Relaxed point defects in Ti2ON2 (P1)

Each is one defect in a periodic cell, named by the atoms that it adds and removes. Nearby atoms may have rearranged, and its site needn't be the most stable one. Unless it was free, the lattice is the bulk crystal's, which may come from another functional.

Co in place of one Ti atom (CoN32O16Ti31, charge +3, atomic moments summing to 1.7 μB), loosely relaxed in HSE06:
80
Lattice="-5.418 3.8463 -6.6824 5.4135 -3.8564 -6.685 -5.44 -7.7077 -0.0018" pbc="T T T"
Ti -5.44 -7.711 -13.365
O -3.144 -4.769 -12.255
O -0.517 -1.394 -11.968
Ti -4.982 -4.959 -11.887
N -4.515 -6.951 -11.698
N -1.786 0.807 -10.906
N -1.913 -6.205 -10.448
O -2.856 -2.182 -10.386
Ti 0.304 -0.523 -10.314
Ti -2.613 -4.376 -10.207
N -4.618 -4.223 -10.175
O -0.737 -3.856 -10.221
N 1.306 -2.122 -10.152
Co -8.272 -5.675 -9.816
O -1.943 -8.943 -8.916
N -4.389 -7.064 -8.931
O -4.692 -1.239 -8.84
O -0.787 -1.213 -8.774
Ti -2.716 -1.023 -8.781
N -6.868 -4.784 -8.687
N 1.216 -4.824 -8.71
Ti 0.348 -3.128 -8.655
Ti -2.428 -6.828 -8.639
Ti -7.744 -3.098 -8.603
N -2.833 -4.954 -8.357
N -3.059 0.804 -8.38
N -0.419 -6.886 -8.303
Ti -4.939 -5.157 -8.339
Ti -4.844 -7.983 -7.254
Ti -7.546 -0.272 -7.281
O -8.856 -3.989 -7.176
O -0.735 -3.981 -7.192
N 1.21 -2.241 -7.158
O -2.852 -1.903 -7.167
O -0.246 -9.629 -7.084
Ti -2.338 -9.547 -7.136
N -6.886 -2.22 -7.088
Ti -7.577 -5.691 -7.031
Ti 0.463 -5.674 -7.009
N 3.439 -3.833 -6.918
Ti -5.03 -1.78 -6.919
N -5.696 -6.251 -6.794
N 2.383 -6.271 -6.804
N -4.652 -3.791 -6.831
N -5.716 0.142 -6.788
N -2.972 -7.726 -6.721
Ti -2.717 -3.877 -6.679
N -0.389 -7.02 -5.582
O -0.468 -0.936 -5.611
N -2.989 0.754 -5.649
Ti 2.844 -5.055 -5.481
Ti -8.05 -2.959 -5.548
Ti 0.036 -2.913 -5.548
O -3.126 -5.36 -5.404
Ti -5.259 -4.957 -5.354
N -7.142 -4.659 -5.268
N 0.942 -4.68 -5.284
Ti -2.453 -1.115 -5.193
Ti -4.874 0.559 -5.104
Ti -2.264 -6.974 -5.029
N -1.886 -3.099 -5.023
N -4.432 -1.357 -5.048
N -1.708 -9.676 -4.815
Ti 0.371 -6.123 -3.957
Ti -2.252 1.547 -4
N -4.577 -3.782 -3.782
N 0.77 -2.367 -3.803
O -5.602 -6.213 -3.749
O -3.42 -7.717 -3.595
Ti -2.615 -4.266 -3.613
Ti 0.055 -0.532 -3.579
N -1.947 -0.405 -3.497
N -1.479 -5.93 -3.441
Ti -5.34 -2.028 -3.352
Ti -5.313 -4.769 -2.252
N -1.709 -3.202 -2.278
Ti 0.285 -2.97 -1.998
O -3.48 -5.156 -1.864
Ti -2.212 -1.286 -1.714
N -0.109 -1.083 -1.697

Co in place of one Ti atom (CoN32O16Ti31, charge +2, atomic moments summing to 2.7 μB), loosely relaxed in HSE06:
80
Lattice="-5.418 3.8463 -6.6824 5.4135 -3.8564 -6.685 -5.44 -7.7077 -0.0018" pbc="T T T"
O -3.152 -4.768 -12.249
O -0.5 -1.418 -11.991
Ti -5.008 -4.957 -11.876
N -4.507 -6.964 -11.708
N -1.753 0.756 -10.96
N -1.915 -6.204 -10.447
O -2.861 -2.19 -10.4
Ti 0.296 -0.513 -10.328
Ti -2.622 -4.371 -10.211
N -4.62 -4.226 -10.175
O -0.74 -3.856 -10.22
N 1.301 -2.12 -10.149
Co -8.152 -5.746 -9.889
O -1.946 -8.936 -8.909
N -4.389 -7.07 -8.94
O -4.692 -1.246 -8.842
O -0.789 -1.219 -8.774
Ti -2.719 -1.006 -8.769
N 1.213 -4.823 -8.708
Ti 0.349 -3.116 -8.655
Ti -2.431 -6.83 -8.634
N -6.794 -4.697 -8.605
Ti -7.743 -3.098 -8.589
N -2.83 -4.949 -8.356
N -3.051 0.784 -8.357
N -0.423 -6.882 -8.301
Ti -4.929 -5.141 -8.309
Ti -4.838 -7.983 -7.263
Ti -7.549 -0.268 -7.272
O -8.855 -3.992 -7.184
O -0.741 -3.976 -7.192
N 1.223 -2.24 -7.167
O -2.858 -1.901 -7.154
Ti -2.329 -9.552 -7.11
O -0.221 -9.642 -7.119
N -6.889 -2.207 -7.072
Ti -7.565 -5.68 -7.042
Ti 0.467 -5.672 -7.005
N 3.446 -3.838 -6.933
Ti -5.031 -1.771 -6.912
N -5.684 -6.254 -6.787
N 2.379 -6.267 -6.8
N -4.65 -3.78 -6.809
N -5.719 0.14 -6.785
N -2.969 -7.718 -6.718
Ti -2.722 -3.871 -6.672
N -0.387 -7.027 -5.582
Ti 0.006 -2.9 -5.551
O -0.483 -0.937 -5.648
N -2.993 0.762 -5.639
Ti 2.843 -5.046 -5.473
Ti -8.048 -2.951 -5.542
O -3.134 -5.363 -5.398
Ti -5.262 -4.958 -5.339
N -7.142 -4.657 -5.269
N 0.943 -4.679 -5.29
Ti -2.461 -1.111 -5.192
Ti -4.873 0.569 -5.101
Ti -2.283 -6.977 -5.009
N -1.916 -3.096 -5.017
N -4.435 -1.352 -5.04
N -1.671 -9.691 -4.873
Ti 0.37 -6.122 -3.962
Ti -2.254 1.548 -3.996
N -4.584 -3.775 -3.78
N 0.624 -2.401 -3.813
O -5.612 -6.204 -3.745
O -3.426 -7.718 -3.606
Ti -2.622 -4.266 -3.605
Ti 0.065 -0.562 -3.575
N -1.943 -0.406 -3.496
N -1.48 -5.924 -3.445
Ti -5.344 -2.024 -3.347
N -1.719 -3.202 -2.271
Ti -5.32 -4.772 -2.248
Ti 0.285 -2.97 -2.002
O -3.48 -5.141 -1.863
Ti -2.217 -1.29 -1.717
N -0.099 -1.089 -1.696
Ti -5.432 -7.707 -0.008

Co in place of one Ti atom (CoN32O16Ti31, charge +1, atomic moments summing to 2.1 μB), loosely relaxed in HSE06:
80
Lattice="-5.418 3.8463 -6.6824 5.4135 -3.8564 -6.685 -5.44 -7.7077 -0.0018" pbc="T T T"
Ti -0.021 -0.014 -13.342
O -3.189 -4.785 -12.289
Ti -5.191 -4.978 -11.876
O -0.557 -1.414 -11.949
N -4.608 -6.961 -11.681
N -1.926 -6.228 -10.496
O -2.869 -2.356 -10.479
Ti -2.651 -4.425 -10.263
Ti 0.176 -0.465 -10.26
N -4.672 -4.249 -10.188
O -0.734 -3.895 -10.22
N 1.294 -2.123 -10.162
N -1.798 0.354 -9.789
N -4.425 -7.083 -8.951
O -1.948 -8.882 -8.93
Ti -2.666 -1.259 -8.901
O -4.629 -1.173 -8.855
Ti -2.45 -6.857 -8.661
N 1.229 -4.847 -8.727
N -6.828 -4.688 -8.618
Ti -7.782 -3.109 -8.64
Ti 0.418 -3.076 -8.65
O -0.71 -1.457 -8.612
N -2.461 0.633 -8.638
N -2.843 -4.935 -8.388
N -0.437 -6.854 -8.32
Ti -4.931 -5.124 -8.337
Ti -4.843 -8.002 -7.252
Ti -7.593 -0.329 -7.255
O -0.199 -9.655 -7.175
O -8.886 -3.988 -7.164
O -0.713 -4.002 -7.159
N -6.896 -2.209 -7.08
N 1.267 -2.238 -7.091
O -2.866 -1.949 -7.141
Ti -2.279 -9.479 -6.951
Ti -7.519 -5.63 -6.996
Ti 0.467 -5.636 -7.012
N 3.437 -3.815 -6.881
Ti -5.008 -1.765 -6.922
N -3.01 -7.589 -6.815
N 2.395 -6.257 -6.812
N -5.67 -6.243 -6.785
N -4.662 -3.775 -6.837
N -5.732 0.145 -6.806
Ti -2.709 -3.913 -6.666
N -2.996 0.783 -5.725
N -0.304 -6.939 -5.638
Ti -8.108 -2.917 -5.566
O -0.462 -0.916 -5.614
Ti 2.846 -5.074 -5.488
Ti 0.056 -2.902 -5.534
O -3.142 -5.341 -5.393
Ti -5.226 -4.955 -5.36
N -7.134 -4.637 -5.299
N 0.981 -4.646 -5.26
Ti -2.437 -1.107 -5.214
N -1.745 -9.076 -5.102
Ti -2.196 -7.164 -5.075
N -4.428 -1.334 -5.061
Ti -4.879 0.57 -5.11
N -1.896 -3.087 -5.003
Ti 0.354 -6.146 -3.992
Ti -2.265 1.584 -3.997
N -4.585 -3.765 -3.793
N 0.711 -2.373 -3.782
O -5.639 -6.185 -3.743
Ti -2.652 -4.308 -3.68
O -3.499 -7.623 -3.557
Ti 0.078 -0.542 -3.55
Co -2.674 -9.542 -3.465
N -1.468 -5.963 -3.463
N -1.961 -0.375 -3.514
Ti -5.352 -2.003 -3.346
Ti -5.351 -4.754 -2.262
N -1.732 -3.197 -2.295
Ti 0.106 -3.011 -2.041
O -3.47 -5.113 -1.884
Ti -2.232 -1.257 -1.706
N -0.141 -1.117 -1.676

Co in place of one Ti atom (CoN32O16Ti31, atomic moments summing to 1.1 μB), relaxed in HSE06:
80
Lattice="-5.418 3.8463 -6.6824 5.4135 -3.8564 -6.685 -5.44 -7.7077 -0.0018" pbc="T T T"
Ti -0.009 -0.006 -13.357
O -3.174 -4.779 -12.258
O -0.465 -1.467 -12.034
Ti -5.197 -4.981 -11.866
N -4.602 -6.949 -11.687
N -1.917 -6.204 -10.473
O -2.887 -2.337 -10.41
N -1.898 0.123 -10.413
Ti 0.089 -0.423 -10.314
Ti -2.669 -4.376 -10.248
N -4.675 -4.244 -10.165
O -0.736 -3.879 -10.201
N 1.262 -2.122 -10.139
Co -2.64 1.854 -10.049
N -4.441 -7.066 -8.96
O -1.937 -8.897 -8.902
O -4.636 -1.183 -8.89
Ti -2.639 -0.914 -8.943
Ti -2.453 -6.84 -8.652
N -6.89 -4.835 -8.708
N 1.233 -4.814 -8.7
Ti -7.756 -3.115 -8.642
Ti 0.388 -3.066 -8.647
O -0.758 -1.328 -8.592
N -2.859 -4.946 -8.369
N -0.428 -6.849 -8.308
Ti -4.939 -5.155 -8.341
N -3.118 0.906 -8.338
Ti -4.855 -7.977 -7.26
Ti -7.553 -0.276 -7.267
O -8.857 -3.982 -7.151
O -0.723 -3.98 -7.157
O -2.889 -1.907 -7.157
O -0.204 -9.618 -7.139
N -6.885 -2.226 -7.094
N 1.247 -2.224 -7.096
Ti 0.537 -5.658 -6.988
Ti -7.592 -5.648 -6.998
Ti -2.29 -9.47 -6.918
Ti -4.983 -1.76 -6.931
N -3.008 -7.591 -6.798
N -5.705 -6.254 -6.781
N 2.421 -6.247 -6.783
N -4.677 -3.79 -6.84
N 3.453 -3.788 -6.843
N -5.701 0.122 -6.799
Ti -2.716 -3.861 -6.677
N -0.306 -6.943 -5.622
Ti -8.077 -2.906 -5.552
Ti 0.053 -2.918 -5.56
O -0.444 -0.924 -5.57
N -2.994 0.774 -5.644
O -3.144 -5.33 -5.378
Ti -5.236 -4.956 -5.359
Ti 2.886 -4.952 -5.376
N 0.972 -4.645 -5.256
N -7.147 -4.635 -5.25
Ti -2.454 -1.111 -5.203
Ti -2.18 -7.146 -5.053
Ti -4.874 0.574 -5.075
N -1.76 -9.065 -5.02
N -1.877 -3.088 -5.003
N -4.426 -1.351 -5.045
Ti 0.392 -6.14 -3.957
Ti -2.291 1.571 -3.963
N -4.587 -3.764 -3.775
N 0.828 -2.363 -3.795
O -5.608 -6.211 -3.736
Ti -2.633 -4.301 -3.641
Ti 0.064 -0.515 -3.565
O -3.459 -7.736 -3.485
N -1.963 -0.389 -3.49
N -1.465 -5.982 -3.447
Ti -5.351 -2.001 -3.326
N -1.724 -3.202 -2.28
Ti -5.345 -4.746 -2.247
Ti 0.282 -2.959 -1.987
O -3.475 -5.161 -1.893
Ti -2.217 -1.292 -1.675
N -0.146 -1.077 -1.689

Co in place of one Ti atom (CoN32O16Ti31, charge -1, atomic moments summing to 2 μB), loosely relaxed in HSE06:
80
Lattice="-5.418 3.8463 -6.6824 5.4135 -3.8564 -6.685 -5.44 -7.7077 -0.0018" pbc="T T T"
O -3.171 -4.786 -12.266
O -0.416 -1.498 -12.086
Ti -5.207 -4.984 -11.88
N -4.598 -6.96 -11.7
N -1.918 -6.218 -10.483
N -1.825 -0.015 -10.466
O -2.904 -2.399 -10.446
Ti -2.685 -4.388 -10.261
Ti 0.111 -0.47 -10.338
N -4.688 -4.271 -10.174
O -0.736 -3.894 -10.205
N 1.266 -2.149 -10.14
Co -2.515 1.748 -10.036
N -4.447 -7.073 -8.97
Ti -2.602 -0.909 -8.962
O -1.951 -8.893 -8.902
O -4.617 -1.192 -8.918
Ti -2.459 -6.848 -8.661
N -6.873 -4.776 -8.672
N 1.242 -4.826 -8.706
Ti -7.769 -3.101 -8.66
Ti 0.394 -3.084 -8.638
O -0.73 -1.34 -8.568
N -2.862 -4.951 -8.376
N -0.432 -6.848 -8.318
Ti -4.943 -5.153 -8.34
N -3.069 0.856 -8.339
Ti -4.856 -7.983 -7.276
Ti -7.537 -0.28 -7.278
O -0.208 -9.619 -7.151
O -8.863 -3.978 -7.17
O -0.72 -3.994 -7.163
O -2.884 -1.932 -7.173
N -6.883 -2.223 -7.107
N 1.261 -2.236 -7.097
Ti 0.544 -5.669 -6.987
Ti -7.587 -5.641 -7.027
Ti -4.973 -1.758 -6.956
Ti -2.29 -9.474 -6.915
N 3.463 -3.804 -6.853
N -3.004 -7.594 -6.797
N -5.7 -6.259 -6.788
N 2.424 -6.265 -6.802
N -4.679 -3.79 -6.843
N -5.688 0.106 -6.811
Ti -2.715 -3.862 -6.691
Ti -5.415 3.837 -6.683
N -0.302 -6.951 -5.632
Ti -8.078 -2.906 -5.567
O -0.454 -0.923 -5.604
N -2.989 0.77 -5.648
Ti 0.054 -2.904 -5.545
O -3.143 -5.325 -5.389
Ti -5.245 -4.952 -5.368
Ti 2.899 -4.978 -5.379
N -7.152 -4.634 -5.271
N 0.993 -4.65 -5.264
Ti -2.448 -1.115 -5.209
N -4.421 -1.364 -5.057
Ti -4.862 0.556 -5.087
N -1.761 -9.075 -5.015
Ti -2.214 -7.148 -5.037
N -1.883 -3.09 -5.009
Ti 0.399 -6.155 -3.974
Ti -2.288 1.564 -3.977
N -4.589 -3.765 -3.785
N 0.756 -2.354 -3.809
O -5.655 -6.182 -3.738
Ti -2.629 -4.3 -3.652
Ti 0.09 -0.52 -3.574
O -3.502 -7.59 -3.543
N -1.452 -5.966 -3.457
N -1.954 -0.4 -3.5
Ti -5.356 -2.004 -3.334
Ti -5.351 -4.747 -2.258
N -1.711 -3.207 -2.29
Ti 0.298 -2.963 -2.037
O -3.48 -5.139 -1.894
Ti -2.207 -1.302 -1.686
N -0.126 -1.085 -1.704

Co in place of one Ti atom (CoN32O16Ti31, charge -2, atomic moments summing to 2.9 μB), loosely relaxed in HSE06:
80
Lattice="-5.418 3.8463 -6.6824 5.4135 -3.8564 -6.685 -5.44 -7.7077 -0.0018" pbc="T T T"
O -3.169 -4.782 -12.273
O -0.387 -1.504 -12.101
Ti -5.199 -4.984 -11.908
N -4.597 -6.952 -11.706
N -1.917 -6.215 -10.491
O -2.912 -2.412 -10.451
N -1.81 -0.027 -10.48
Ti -2.699 -4.381 -10.265
Ti 0.072 -0.468 -10.347
N -4.693 -4.276 -10.19
O -0.734 -3.895 -10.199
N 1.264 -2.158 -10.128
Co -2.584 1.805 -10.083
N -4.443 -7.071 -8.975
O -1.95 -8.883 -8.912
O -4.627 -1.196 -8.918
Ti -2.62 -0.871 -8.927
Ti -2.471 -6.842 -8.671
N 1.25 -4.817 -8.704
Ti -7.753 -3.112 -8.66
N -6.852 -4.757 -8.647
Ti 0.392 -3.075 -8.628
O -0.737 -1.327 -8.551
N -2.864 -4.945 -8.379
N -0.425 -6.845 -8.319
Ti -4.955 -5.156 -8.342
N -3.121 0.805 -8.237
Ti -4.862 -7.982 -7.285
Ti -7.54 -0.275 -7.282
O -0.188 -9.624 -7.183
O -8.862 -3.981 -7.176
O -0.723 -3.991 -7.158
O -2.888 -1.942 -7.17
N -6.882 -2.224 -7.105
N 1.265 -2.231 -7.091
Ti -7.603 -5.651 -7.039
Ti 0.565 -5.66 -6.981
Ti -2.271 -9.465 -6.941
N 3.471 -3.796 -6.85
Ti -4.974 -1.76 -6.947
N -3.01 -7.577 -6.817
N -5.71 -6.262 -6.792
N 2.43 -6.263 -6.798
N -4.683 -3.792 -6.839
N -5.699 0.1 -6.796
Ti -10.848 -3.866 -6.685
Ti -2.72 -3.868 -6.689
N -0.283 -6.93 -5.64
Ti -8.078 -2.908 -5.569
O -0.462 -0.921 -5.611
N -2.989 0.766 -5.608
Ti 0.045 -2.898 -5.546
O -3.142 -5.333 -5.394
Ti -5.251 -4.96 -5.368
Ti 2.916 -4.949 -5.347
N -7.153 -4.637 -5.273
N 1.006 -4.639 -5.266
Ti -2.45 -1.121 -5.201
N -1.731 -9.051 -5.098
Ti -2.193 -7.156 -5.068
Ti -4.861 0.554 -5.067
N -1.89 -3.094 -5.006
N -4.421 -1.371 -5.047
Ti 0.412 -6.151 -3.977
Ti -2.285 1.557 -3.967
N -4.588 -3.763 -3.794
N 0.71 -2.373 -3.803
O -5.648 -6.19 -3.743
O -3.489 -7.628 -3.559
Ti -2.623 -4.307 -3.65
Ti 0.09 -0.547 -3.564
N -1.449 -5.973 -3.463
N -1.947 -0.411 -3.49
Ti -5.361 -2.004 -3.321
Ti -5.346 -4.74 -2.272
N -1.715 -3.21 -2.285
Ti 0.325 -2.972 -1.992
O -3.477 -5.144 -1.905
Ti -2.203 -1.311 -1.676
N -0.117 -1.088 -1.691

Co in place of one Ti atom (CoN32O16Ti31, charge -3), relaxed in HSE06:
80
Lattice="-5.418 3.8463 -6.6824 5.4135 -3.8564 -6.685 -5.44 -7.7077 -0.0018" pbc="T T T"
O -3.165 -4.781 -12.247
O -0.398 -1.509 -12.111
Ti -5.263 -5.031 -11.822
N -4.592 -6.964 -11.711
N -1.874 -0.057 -10.571
N -1.915 -6.225 -10.48
O -2.919 -2.424 -10.489
Ti -2.703 -4.387 -10.274
Ti 0.031 -0.426 -10.346
N -4.678 -4.248 -10.166
O -0.748 -3.893 -10.204
N 1.249 -2.15 -10.136
Co -7.375 -6.081 -9.806
N -4.384 -7.125 -8.962
Ti -2.613 -0.85 -8.979
O -1.961 -8.902 -8.884
O -4.622 -1.162 -8.93
Ti -2.46 -6.855 -8.651
N 1.23 -4.82 -8.715
Ti -7.814 -3.083 -8.663
Ti 0.386 -3.08 -8.65
N -6.822 -4.636 -8.625
O -0.749 -1.314 -8.583
Ti -4.964 -5.216 -8.386
N -2.878 -4.964 -8.374
N -0.43 -6.854 -8.32
N -2.994 0.867 -8.338
Ti -4.845 -7.999 -7.281
Ti -7.552 -0.278 -7.273
O -8.887 -3.973 -7.181
O -0.744 -3.987 -7.175
O -2.911 -1.937 -7.196
O -0.224 -9.62 -7.14
Ti -7.597 -5.636 -7.084
N -6.907 -2.208 -7.104
N 1.258 -2.24 -7.105
Ti 0.532 -5.679 -6.983
Ti -4.983 -1.76 -6.961
Ti -2.28 -9.486 -6.87
N 3.452 -3.813 -6.873
N -2.995 -7.61 -6.767
N -5.707 -6.271 -6.811
N 2.389 -6.276 -6.829
N -4.702 -3.784 -6.841
N -5.703 0.105 -6.812
Ti -2.76 -3.869 -6.708
N -0.312 -6.958 -5.625
Ti -8.08 -2.903 -5.569
Ti 0.008 -2.897 -5.562
O -0.487 -0.925 -5.649
N -3.01 0.779 -5.633
O -3.164 -5.333 -5.398
Ti -5.269 -4.96 -5.389
Ti 2.872 -4.98 -5.37
N 0.971 -4.65 -5.284
N -7.165 -4.629 -5.279
Ti -2.465 -1.107 -5.216
N -4.435 -1.367 -5.062
Ti -4.866 0.565 -5.083
N -1.751 -9.097 -4.954
Ti -2.232 -7.178 -5.004
N -1.934 -3.087 -5.022
Ti 0.384 -6.158 -3.992
Ti -2.31 1.572 -3.981
N -4.61 -3.766 -3.798
N 0.568 -2.392 -3.817
O -5.693 -6.171 -3.743
Ti -2.648 -4.294 -3.67
O -3.555 -7.54 -3.555
Ti 0.094 -0.556 -3.578
N -1.472 -5.944 -3.467
N -1.965 -0.408 -3.508
Ti -5.37 -2.011 -3.339
Ti -5.37 -4.749 -2.268
N -1.719 -3.208 -2.293
Ti 0.276 -2.965 -2.046
O -3.507 -5.109 -1.885
Ti -2.227 -1.307 -1.696
N -0.127 -1.087 -1.699
Ti -0.009 -0.021 -0.005
